Relaxed structures: Ta2W5

Biaxial strain was applied to Ta2W5 in the (001) plane. Positive strain is tensile. Indices refer to the conventional cell of the ordered crystal (C2/m). On the cubic axes of the simpler crystal in which W and Ta aren't told apart, (001) is of the type {411}. The atoms and the rest of the lattice relaxed, so that the only stress is the imposed one.

Ta2W5 (C2/m), +1% biaxial strain in the (001) plane, relaxed in r2SCAN (VASP):
{"group": "C2/m", "cell": {"a": 9.72, "b": 4.574, "c": 5.268, "beta": 95.86}, "sites": [["Ta", "4i", 0.072, 0.5, 0.2812], ["W", "2a", 0, 0, 0], ["W", "4i", 0.1414, 0, 0.575], ["W", "4i", 0.2169, 0.5, 0.852]]}

Ta2W5 (C2/m), +1% biaxial strain in the (001) plane, relaxed in PBEsol (GPAW):
{"group": "C2/m", "cell": {"a": 9.648, "b": 4.549, "c": 5.241, "beta": 95.87}, "sites": [["Ta", "4i", 0.072, 0.5, 0.2819], ["W", "2a", 0, 0, 0], ["W", "4i", 0.1416, 0, 0.5747], ["W", "4i", 0.2166, 0.5, 0.8528]]}

Ta2W5 (C2/m), +2% biaxial strain in the (001) plane, relaxed in r2SCAN (VASP):
{"group": "C2/m", "cell": {"a": 9.817, "b": 4.619, "c": 5.227, "beta": 95.83}, "sites": [["Ta", "4i", 0.0721, 0.5, 0.281], ["W", "2a", 0, 0, 0], ["W", "4i", 0.1413, 0, 0.5752], ["W", "4i", 0.2171, 0.5, 0.8516]]}

Ta2W5 (C2/m), +2% biaxial strain in the (001) plane, relaxed in PBEsol (GPAW):
{"group": "C2/m", "cell": {"a": 9.743, "b": 4.594, "c": 5.199, "beta": 95.85}, "sites": [["Ta", "4i", 0.0722, 0.5, 0.2818], ["W", "2a", 0, 0, 0], ["W", "4i", 0.1415, 0, 0.575], ["W", "4i", 0.2169, 0.5, 0.8524]]}

Ta2W5 (C2/m), +3% biaxial strain in the (001) plane, relaxed in r2SCAN (VASP):
{"group": "C2/m", "cell": {"a": 9.913, "b": 4.664, "c": 5.187, "beta": 95.81}, "sites": [["Ta", "4i", 0.0723, 0.5, 0.2808], ["W", "2a", 0, 0, 0], ["W", "4i", 0.1412, 0, 0.5754], ["W", "4i", 0.2173, 0.5, 0.8512]]}

Ta2W5 (C2/m), +3% biaxial strain in the (001) plane, relaxed in PBEsol (GPAW):
{"group": "C2/m", "cell": {"a": 9.839, "b": 4.639, "c": 5.158, "beta": 95.84}, "sites": [["Ta", "4i", 0.0724, 0.5, 0.2816], ["W", "2a", 0, 0, 0], ["W", "4i", 0.1414, 0, 0.5752], ["W", "4i", 0.2171, 0.5, 0.852]]}

Ta2W5 (C2/m), +3% biaxial strain in the (001) plane, other dimensions held, relaxed in r2SCAN (VASP):
{"group": "C2/m", "cell": {"a": 9.913, "b": 4.664, "c": 5.314, "beta": 96.08}, "sites": [["Ta", "4i", 0.0721, 0.5, 0.2805], ["W", "2a", 0, 0, 0], ["W", "4i", 0.1412, 0, 0.5754], ["W", "4i", 0.2172, 0.5, 0.8512]]}

Ta2W5 (C2/m), +3% biaxial strain in the (001) plane, other dimensions held, relaxed in PBEsol (GPAW):
{"group": "C2/m", "cell": {"a": 9.839, "b": 4.639, "c": 5.286, "beta": 96.04}, "sites": [["Ta", "4i", 0.0722, 0.5, 0.2813], ["W", "2a", 0, 0, 0], ["W", "4i", 0.1414, 0, 0.5752], ["W", "4i", 0.217, 0.5, 0.852]]}
